Relaxed structures from a DFT study of SiMe3Cl adsorbed on fluorinated anatase TiO2(101), with 5.2 terminal F and 5.2 bridging F per nm²

They can include metastable forms and reference structures, such as a clean host or a free molecule. Learned potentials proposed many of the starting structures, and made any amorphous part.

A slab (C3ClF24H9O84SiTi48), relaxed in r2SCAN+rVV10 with the first 42 atoms held:
170
Lattice="11.3252 0 0 0 10.2475 0 0 0 36" pbc="T T F"
F 3.767 3.546 5.002
F 7.538 3.544 5.002
F 11.314 3.545 5
F 1.879 8.669 5.002
F 5.65 8.667 5.001
F 9.429 8.669 5.001
F 3.764 1.224 6.089
F 7.542 1.224 6.09
F 11.317 1.224 6.089
F 1.877 6.347 6.089
F 5.652 6.347 6.089
F 9.429 6.348 6.089
Ti 3.766 3.128 6.697
Ti 7.542 3.128 6.697
Ti 11.317 3.127 6.695
Ti 1.878 8.25 6.697
Ti 5.652 8.25 6.696
Ti 9.428 8.251 6.696
O 1.878 3.411 6.979
O 5.653 3.412 6.982
O 9.428 3.411 6.98
O 3.765 8.535 6.982
O 7.541 8.535 6.98
O 11.316 8.536 6.98
O 3.765 4.921 7.495
O 7.541 4.921 7.494
O 11.316 4.92 7.494
O 1.878 10.044 7.495
O 5.653 10.044 7.493
O 9.428 10.045 7.494
Ti 3.766 0.142 7.724
Ti 7.541 0.141 7.724
Ti 11.317 0.142 7.724
Ti 1.879 5.265 7.725
Ti 5.654 5.265 7.725
Ti 9.43 5.266 7.725
O 3.767 1.957 8.402
O 7.542 1.957 8.403
O 11.316 1.958 8.403
O 1.879 7.081 8.402
O 5.655 7.081 8.403
O 9.43 7.081 8.403
O 1.878 4.925 9.568
O 5.653 4.925 9.568
O 9.429 4.924 9.568
O 3.766 10.049 9.567
O 7.54 10.048 9.567
O 11.316 10.049 9.567
Ti 3.766 1.676 10.265
Ti 7.541 1.677 10.264
Ti 11.316 1.676 10.264
Ti 1.879 6.799 10.265
Ti 5.654 6.799 10.265
Ti 9.429 6.799 10.265
O 1.879 2.02 10.468
O 5.654 2.019 10.469
O 9.429 2.019 10.468
O 3.766 7.142 10.467
O 7.542 7.142 10.468
O 11.317 7.142 10.469
O 3.766 3.508 11.027
O 7.541 3.509 11.025
O 11.316 3.509 11.026
O 1.879 8.632 11.024
O 5.654 8.632 11.024
O 9.429 8.632 11.025
Ti 1.878 3.855 11.224
Ti 5.654 3.854 11.223
Ti 9.429 3.854 11.222
Ti 3.766 8.978 11.22
Ti 7.541 8.978 11.22
Ti 11.317 8.979 11.221
O 3.765 0.588 11.905
O 7.542 0.588 11.906
O 11.317 0.589 11.906
O 1.88 5.713 11.908
O 5.653 5.713 11.908
O 9.43 5.712 11.907
O 1.876 3.556 13.097
O 5.655 3.556 13.095
O 9.429 3.554 13.095
O 3.766 8.677 13.094
O 7.541 8.678 13.093
O 11.317 8.679 13.095
Ti 3.765 0.286 13.773
Ti 7.542 0.288 13.773
Ti 11.317 0.287 13.774
Ti 1.879 5.408 13.777
Ti 5.653 5.41 13.775
Ti 9.43 5.41 13.775
O 1.878 0.634 13.977
O 5.654 0.633 13.976
O 9.429 0.637 13.975
O 3.766 5.759 13.978
O 7.541 5.757 13.977
O 11.317 5.757 13.979
O 3.765 2.122 14.531
O 7.541 2.121 14.541
O 11.317 2.122 14.542
O 1.879 7.245 14.539
O 5.654 7.246 14.539
O 9.429 7.245 14.537
Ti 5.652 2.456 14.75
Ti 9.429 2.459 14.749
Ti 3.766 7.584 14.747
Ti 7.542 7.583 14.744
Ti 11.317 7.584 14.749
Ti 1.879 2.458 14.754
O 1.885 4.345 15.435
O 5.65 4.346 15.432
O 9.43 4.347 15.429
O 3.761 9.472 15.427
O 7.548 9.469 15.426
O 11.314 9.471 15.43
O 1.886 2.187 16.612
O 5.64 2.186 16.605
O 9.431 2.192 16.612
O 3.766 7.317 16.611
O 7.541 7.315 16.608
O 11.317 7.316 16.61
Ti 1.881 4.027 17.267
Ti 5.652 4.026 17.26
Ti 9.431 4.035 17.261
Ti 3.765 9.162 17.26
Ti 7.541 9.163 17.258
Ti 11.317 9.161 17.262
O 3.768 4.352 17.537
O 7.542 4.369 17.506
O 11.317 4.366 17.512
O 1.878 9.495 17.51
O 5.653 9.496 17.494
O 9.429 9.49 17.515
O 7.542 0.757 18.022
O 11.314 0.756 18.035
O 1.881 5.876 18.03
O 5.653 5.875 18.028
O 9.43 5.88 18.029
O 3.766 0.754 18.056
Ti 1.876 1.032 18.347
Ti 5.652 1.027 18.34
Ti 9.427 1.037 18.327
Ti 3.767 6.162 18.323
Ti 7.54 6.162 18.31
Ti 11.319 6.159 18.324
F 1.846 2.929 18.914
F 5.709 2.921 18.902
F 9.424 2.942 18.91
F 3.771 8.075 18.902
F 7.533 8.067 18.904
F 11.321 8.064 18.908
F 5.694 0.53 20.012
F 1.851 0.58 20.03
F 9.415 0.618 20.024
F 7.537 5.746 20.013
F 11.313 5.74 20.019
F 3.768 5.792 20.027
H 7.226 3.291 20.922
Cl 3.888 2.851 21.512
H 7.094 1.744 21.776
C 7.083 2.827 21.899
H 5.635 5.737 21.88
H 7.939 3.106 22.522
Si 5.513 3.414 22.705
C 5.477 5.265 22.849
H 4.52 5.613 23.243
H 6.269 5.605 23.522
H 5.227 1.503 24.244
C 5.256 2.588 24.351
H 4.318 2.908 24.808
H 6.07 2.84 25.036

A slab (C3ClF24H9O84SiTi48), relaxed in r2SCAN+rVV10 with the first 42 atoms held:
170
Lattice="11.3252 0 0 0 10.2475 0 0 0 36" pbc="T T F"
F 3.767 3.546 5.002
F 7.538 3.544 5.002
F 11.314 3.545 5
F 1.879 8.669 5.002
F 5.65 8.667 5.001
F 9.429 8.669 5.001
F 3.764 1.224 6.089
F 7.542 1.224 6.09
F 11.317 1.224 6.089
F 1.877 6.347 6.089
F 5.652 6.347 6.089
F 9.429 6.348 6.089
Ti 3.766 3.128 6.697
Ti 7.542 3.128 6.697
Ti 11.317 3.127 6.695
Ti 1.878 8.25 6.697
Ti 5.652 8.25 6.696
Ti 9.428 8.251 6.696
O 1.878 3.411 6.979
O 5.653 3.412 6.982
O 9.428 3.411 6.98
O 3.765 8.535 6.982
O 7.541 8.535 6.98
O 11.316 8.536 6.98
O 3.765 4.921 7.495
O 7.541 4.921 7.494
O 11.316 4.92 7.494
O 1.878 10.044 7.495
O 5.653 10.044 7.493
O 9.428 10.045 7.494
Ti 3.766 0.142 7.724
Ti 7.541 0.141 7.724
Ti 11.317 0.142 7.724
Ti 1.879 5.265 7.725
Ti 5.654 5.265 7.725
Ti 9.43 5.266 7.725
O 3.767 1.957 8.402
O 7.542 1.957 8.403
O 11.316 1.958 8.403
O 1.879 7.081 8.402
O 5.655 7.081 8.403
O 9.43 7.081 8.403
O 1.878 4.925 9.568
O 5.653 4.925 9.567
O 9.429 4.925 9.567
O 3.766 10.049 9.568
O 7.54 10.048 9.568
O 11.316 10.049 9.567
Ti 3.767 1.675 10.265
Ti 7.542 1.676 10.264
Ti 11.317 1.676 10.264
Ti 1.879 6.8 10.265
Ti 5.654 6.8 10.265
Ti 9.429 6.8 10.265
O 1.879 2.019 10.468
O 5.654 2.018 10.468
O 9.429 2.018 10.469
O 3.767 7.143 10.468
O 7.542 7.143 10.469
O 11.317 7.143 10.468
O 3.767 3.508 11.024
O 7.542 3.509 11.023
O 11.317 3.508 11.024
O 1.879 8.633 11.025
O 5.654 8.632 11.027
O 9.43 8.633 11.025
Ti 1.879 3.854 11.222
Ti 5.654 3.854 11.221
Ti 9.429 3.854 11.22
Ti 3.767 8.979 11.224
Ti 7.542 8.979 11.222
Ti 11.317 8.979 11.221
O 3.768 0.589 11.909
O 7.542 0.589 11.907
O 11.318 0.588 11.907
O 1.88 5.712 11.906
O 5.654 5.711 11.906
O 9.43 5.712 11.906
O 1.88 3.555 13.095
O 5.655 3.553 13.094
O 9.429 3.554 13.093
O 3.764 8.679 13.097
O 7.543 8.68 13.095
O 11.318 8.678 13.095
Ti 3.768 0.284 13.777
Ti 7.542 0.285 13.774
Ti 11.318 0.286 13.775
Ti 1.88 5.41 13.775
Ti 5.653 5.41 13.773
Ti 9.43 5.411 13.774
O 1.881 0.632 13.98
O 5.655 0.634 13.978
O 9.43 0.633 13.976
O 3.766 5.757 13.977
O 7.542 5.755 13.977
O 11.318 5.76 13.974
O 3.767 2.121 14.538
O 7.542 2.122 14.539
O 11.318 2.121 14.537
O 1.881 7.245 14.542
O 5.654 7.245 14.531
O 9.43 7.244 14.539
Ti 1.881 2.459 14.749
Ti 5.654 2.46 14.747
Ti 9.43 2.459 14.744
Ti 7.541 7.579 14.749
Ti 11.318 7.583 14.748
Ti 3.768 7.581 14.754
O 1.878 4.346 15.43
O 5.649 4.347 15.428
O 9.438 4.345 15.425
O 3.773 9.469 15.436
O 7.541 9.47 15.432
O 11.317 9.47 15.43
O 1.882 2.191 16.61
O 5.654 2.192 16.611
O 9.431 2.19 16.607
O 3.776 7.31 16.613
O 7.53 7.309 16.603
O 11.319 7.315 16.611
Ti 1.881 4.036 17.262
Ti 5.653 4.036 17.26
Ti 9.43 4.04 17.258
Ti 3.77 9.149 17.267
Ti 7.542 9.148 17.259
Ti 11.319 9.157 17.261
O 3.768 4.37 17.511
O 7.542 4.372 17.491
O 11.319 4.366 17.514
O 1.881 9.489 17.511
O 5.657 9.476 17.535
O 9.431 9.491 17.509
O 3.77 0.751 18.033
O 7.542 0.751 18.026
O 11.319 0.756 18.028
O 1.879 5.88 18.034
O 9.432 5.88 18.02
O 5.655 5.877 18.056
Ti 1.883 1.034 18.323
Ti 5.657 1.036 18.325
Ti 9.43 1.038 18.309
Ti 7.541 6.149 18.34
Ti 3.767 6.155 18.347
Ti 11.316 6.159 18.326
F 1.884 2.939 18.907
F 5.662 2.948 18.903
F 9.421 2.944 18.902
F 7.59 8.042 18.902
F 3.739 8.053 18.915
F 11.316 8.064 18.91
F 1.875 0.615 20.019
F 9.427 0.626 20.013
F 5.663 0.66 20.028
F 7.586 5.645 20.009
F 3.742 5.705 20.031
F 11.306 5.737 20.023
H 9.149 8.42 20.863
Cl 5.834 7.94 21.558
H 9.066 6.859 21.697
C 9.044 7.94 21.837
H 7.534 0.582 21.914
H 9.916 8.221 22.435
Si 7.495 8.493 22.705
C 7.442 0.093 22.884
H 6.506 0.419 23.341
H 8.268 0.435 23.513
H 7.29 6.547 24.21
C 7.308 7.63 24.341
H 6.384 7.926 24.84
H 8.145 7.878 25

A slab (C3ClF24H9O84SiTi48), relaxed in r2SCAN+rVV10 with the first 42 atoms held:
170
Lattice="11.3252 0 0 0 10.2475 0 0 0 36" pbc="T T F"
F 3.767 3.546 5.002
F 7.538 3.544 5.002
F 11.314 3.545 5
F 1.879 8.669 5.002
F 5.65 8.667 5.001
F 9.429 8.669 5.001
F 3.764 1.224 6.089
F 7.542 1.224 6.09
F 11.317 1.224 6.089
F 1.877 6.347 6.089
F 5.652 6.347 6.089
F 9.429 6.348 6.089
Ti 3.766 3.128 6.697
Ti 7.542 3.128 6.697
Ti 11.317 3.127 6.695
Ti 1.878 8.25 6.697
Ti 5.652 8.25 6.696
Ti 9.428 8.251 6.696
O 1.878 3.411 6.979
O 5.653 3.412 6.982
O 9.428 3.411 6.98
O 3.765 8.535 6.982
O 7.541 8.535 6.98
O 11.316 8.536 6.98
O 3.765 4.921 7.495
O 7.541 4.921 7.494
O 11.316 4.92 7.494
O 1.878 10.044 7.495
O 5.653 10.044 7.493
O 9.428 10.045 7.494
Ti 3.766 0.142 7.724
Ti 7.541 0.141 7.724
Ti 11.317 0.142 7.724
Ti 1.879 5.265 7.725
Ti 5.654 5.265 7.725
Ti 9.43 5.266 7.725
O 3.767 1.957 8.402
O 7.542 1.957 8.403
O 11.316 1.958 8.403
O 1.879 7.081 8.402
O 5.655 7.081 8.403
O 9.43 7.081 8.403
O 1.878 4.924 9.567
O 5.653 4.924 9.569
O 9.428 4.924 9.568
O 3.767 10.049 9.567
O 7.54 10.048 9.567
O 11.316 10.049 9.567
Ti 3.766 1.676 10.265
Ti 7.541 1.676 10.264
Ti 11.316 1.677 10.264
Ti 1.879 6.799 10.265
Ti 5.654 6.798 10.265
Ti 9.429 6.799 10.265
O 1.879 2.02 10.467
O 5.654 2.02 10.469
O 9.428 2.02 10.469
O 3.766 7.142 10.468
O 7.541 7.142 10.468
O 11.317 7.142 10.469
O 3.766 3.509 11.026
O 7.541 3.509 11.028
O 11.316 3.509 11.026
O 1.879 8.632 11.024
O 5.654 8.632 11.025
O 9.429 8.632 11.023
Ti 1.879 3.854 11.222
Ti 5.654 3.855 11.225
Ti 9.428 3.855 11.223
Ti 3.767 8.979 11.221
Ti 7.541 8.978 11.22
Ti 11.316 8.978 11.219
O 3.766 0.589 11.906
O 7.54 0.587 11.905
O 11.316 0.589 11.905
O 1.88 5.712 11.907
O 5.655 5.713 11.909
O 9.428 5.713 11.909
O 1.878 3.554 13.095
O 5.651 3.556 13.098
O 9.429 3.556 13.097
O 3.767 8.679 13.094
O 7.542 8.677 13.094
O 11.316 8.678 13.092
Ti 3.766 0.287 13.774
Ti 7.539 0.286 13.773
Ti 11.316 0.288 13.773
Ti 1.88 5.41 13.775
Ti 5.654 5.407 13.777
Ti 9.429 5.409 13.777
O 1.878 0.638 13.973
O 5.652 0.634 13.977
O 9.428 0.633 13.976
O 3.768 5.756 13.98
O 7.542 5.758 13.979
O 11.316 5.757 13.977
O 3.767 2.121 14.543
O 7.54 2.122 14.531
O 11.315 2.121 14.543
O 1.88 7.245 14.536
O 5.654 7.246 14.538
O 9.429 7.246 14.54
Ti 1.878 2.46 14.748
Ti 3.768 7.583 14.748
Ti 7.541 7.584 14.748
Ti 11.317 7.584 14.743
Ti 5.654 2.457 14.756
Ti 9.426 2.457 14.75
O 1.88 4.347 15.429
O 5.662 4.346 15.438
O 9.426 4.345 15.435
O 3.761 9.47 15.428
O 7.535 9.471 15.427
O 11.322 9.47 15.423
O 1.879 2.193 16.61
O 5.664 2.186 16.613
O 9.409 2.185 16.607
O 3.769 7.315 16.609
O 7.539 7.317 16.612
O 11.317 7.316 16.607
Ti 1.881 4.037 17.262
Ti 5.657 4.024 17.268
Ti 9.429 4.026 17.265
Ti 3.765 9.16 17.26
Ti 7.537 9.159 17.259
Ti 11.315 9.166 17.256
O 7.544 4.347 17.547
O 3.768 4.367 17.51
O 11.318 4.372 17.506
O 1.878 9.49 17.512
O 5.652 9.496 17.506
O 9.425 9.499 17.489
O 3.762 0.756 18.029
O 11.316 0.759 18.016
O 1.881 5.882 18.027
O 5.658 5.874 18.036
O 9.428 5.876 18.024
O 7.538 0.752 18.065
Ti 1.876 1.038 18.321
Ti 9.424 1.028 18.333
Ti 3.771 6.159 18.323
Ti 7.544 6.16 18.331
Ti 11.316 6.166 18.307
Ti 5.649 1.028 18.352
F 1.876 2.943 18.908
F 5.608 2.923 18.916
F 9.498 2.919 18.905
F 3.771 8.065 18.906
F 7.546 8.074 18.904
F 11.303 8.074 18.899
F 9.48 0.528 20.009
F 1.858 0.621 20.019
F 5.604 0.552 20.027
F 3.761 5.74 20.018
F 7.555 5.792 20.033
F 11.317 5.768 20.012
H 10.974 2.155 21.218
Cl 7.561 2.808 21.438
H 10.719 3.893 21.456
C 10.734 2.923 21.955
H 9.163 0.116 22.616
H 0.219 2.939 22.69
Si 9.122 2.573 22.811
C 9.037 0.826 23.435
H 8.812 4.829 23.765
H 8.078 0.625 23.915
H 9.829 0.644 24.167
C 8.806 3.812 24.161
H 7.838 3.64 24.635
H 9.579 3.744 24.931

A slab (C3ClF24H9O84SiTi48), relaxed in r2SCAN+rVV10 with the first 42 atoms held:
170
Lattice="11.3252 0 0 0 10.2475 0 0 0 36" pbc="T T F"
F 3.767 3.546 5.002
F 7.538 3.544 5.002
F 11.314 3.545 5
F 1.879 8.669 5.002
F 5.65 8.667 5.001
F 9.429 8.669 5.001
F 3.764 1.224 6.089
F 7.542 1.224 6.09
F 11.317 1.224 6.089
F 1.877 6.347 6.089
F 5.652 6.347 6.089
F 9.429 6.348 6.089
Ti 3.766 3.128 6.697
Ti 7.542 3.128 6.697
Ti 11.317 3.127 6.695
Ti 1.878 8.25 6.697
Ti 5.652 8.25 6.696
Ti 9.428 8.251 6.696
O 1.878 3.411 6.979
O 5.653 3.412 6.982
O 9.428 3.411 6.98
O 3.765 8.535 6.982
O 7.541 8.535 6.98
O 11.316 8.536 6.98
O 3.765 4.921 7.495
O 7.541 4.921 7.494
O 11.316 4.92 7.494
O 1.878 10.044 7.495
O 5.653 10.044 7.493
O 9.428 10.045 7.494
Ti 3.766 0.142 7.724
Ti 7.541 0.141 7.724
Ti 11.317 0.142 7.724
Ti 1.879 5.265 7.725
Ti 5.654 5.265 7.725
Ti 9.43 5.266 7.725
O 3.767 1.957 8.402
O 7.542 1.957 8.403
O 11.316 1.958 8.403
O 1.879 7.081 8.402
O 5.655 7.081 8.403
O 9.43 7.081 8.403
O 1.878 4.925 9.568
O 5.653 4.925 9.568
O 9.429 4.925 9.568
O 3.766 10.049 9.568
O 7.54 10.049 9.568
O 11.316 10.049 9.567
Ti 3.767 1.676 10.265
Ti 7.541 1.676 10.264
Ti 11.316 1.677 10.264
Ti 1.879 6.801 10.265
Ti 5.654 6.8 10.265
Ti 9.429 6.8 10.265
O 1.879 2.02 10.467
O 5.654 2.02 10.468
O 9.429 2.02 10.468
O 3.766 7.144 10.467
O 7.542 7.144 10.468
O 11.317 7.144 10.468
O 3.766 3.509 11.025
O 7.541 3.509 11.025
O 11.316 3.509 11.025
O 1.879 8.633 11.025
O 5.654 8.633 11.026
O 9.429 8.633 11.026
Ti 1.879 3.855 11.221
Ti 5.654 3.856 11.222
Ti 9.429 3.855 11.221
Ti 3.766 8.979 11.222
Ti 7.541 8.979 11.222
Ti 11.316 8.98 11.221
O 3.767 0.59 11.907
O 7.541 0.589 11.907
O 11.317 0.59 11.906
O 1.879 5.713 11.906
O 5.654 5.713 11.906
O 9.43 5.713 11.906
O 1.879 3.557 13.095
O 5.654 3.557 13.096
O 9.429 3.557 13.095
O 3.767 8.68 13.095
O 7.541 8.68 13.095
O 11.317 8.681 13.095
Ti 3.767 0.287 13.775
Ti 7.541 0.287 13.775
Ti 11.317 0.289 13.774
Ti 1.88 5.412 13.774
Ti 5.654 5.412 13.775
Ti 9.428 5.411 13.775
O 1.879 0.636 13.976
O 5.654 0.636 13.977
O 9.429 0.636 13.976
O 3.767 5.761 13.976
O 7.542 5.761 13.976
O 11.317 5.76 13.977
O 3.767 2.123 14.539
O 7.541 2.123 14.539
O 11.316 2.124 14.537
O 1.879 7.247 14.538
O 5.654 7.247 14.54
O 9.429 7.247 14.538
Ti 1.879 2.461 14.748
Ti 5.654 2.462 14.748
Ti 9.428 2.461 14.748
Ti 11.317 7.584 14.746
Ti 3.767 7.585 14.75
Ti 7.542 7.584 14.75
O 1.883 4.349 15.429
O 9.426 4.349 15.429
O 5.654 4.35 15.431
O 3.765 9.472 15.43
O 7.542 9.472 15.43
O 11.317 9.474 15.43
O 1.877 2.193 16.609
O 5.654 2.195 16.609
O 9.431 2.193 16.609
O 3.767 7.315 16.611
O 7.542 7.315 16.611
O 11.317 7.316 16.608
Ti 1.882 4.034 17.26
Ti 5.655 4.036 17.262
Ti 9.428 4.034 17.261
Ti 3.767 9.16 17.262
Ti 7.542 9.16 17.262
Ti 11.317 9.16 17.259
O 3.768 4.368 17.515
O 7.542 4.368 17.515
O 11.317 4.368 17.504
O 1.878 9.49 17.516
O 5.654 9.488 17.514
O 9.43 9.49 17.516
O 3.769 0.758 18.022
O 7.54 0.758 18.023
O 11.317 0.754 18.044
O 1.88 5.88 18.032
O 5.655 5.881 18.037
O 9.429 5.88 18.032
Ti 1.88 1.036 18.331
Ti 5.654 1.036 18.326
Ti 9.428 1.036 18.331
Ti 3.766 6.161 18.331
Ti 7.542 6.161 18.331
Ti 11.316 6.155 18.32
F 1.877 2.941 18.908
F 5.655 2.939 18.909
F 9.434 2.94 18.908
F 3.768 8.065 18.91
F 7.542 8.065 18.911
F 11.316 8.059 18.904
F 1.912 0.61 20.02
F 5.654 0.61 20.019
F 9.397 0.609 20.02
F 3.763 5.736 20.025
F 7.547 5.736 20.025
F 11.318 5.715 20.012
H 1.579 8.364 20.847
H 9.734 8.356 20.861
H 1.611 6.874 21.804
H 9.717 6.866 21.818
C 1.551 7.963 21.861
C 9.773 7.956 21.875
H 2.436 8.327 22.385
H 8.89 8.315 22.407
Si 0.002 8.49 22.75
Cl 11.321 0.325 22.797
H 0.015 6.803 24.542
C 0.012 7.895 24.51
H 10.456 8.247 25.049
H 0.896 8.252 25.04
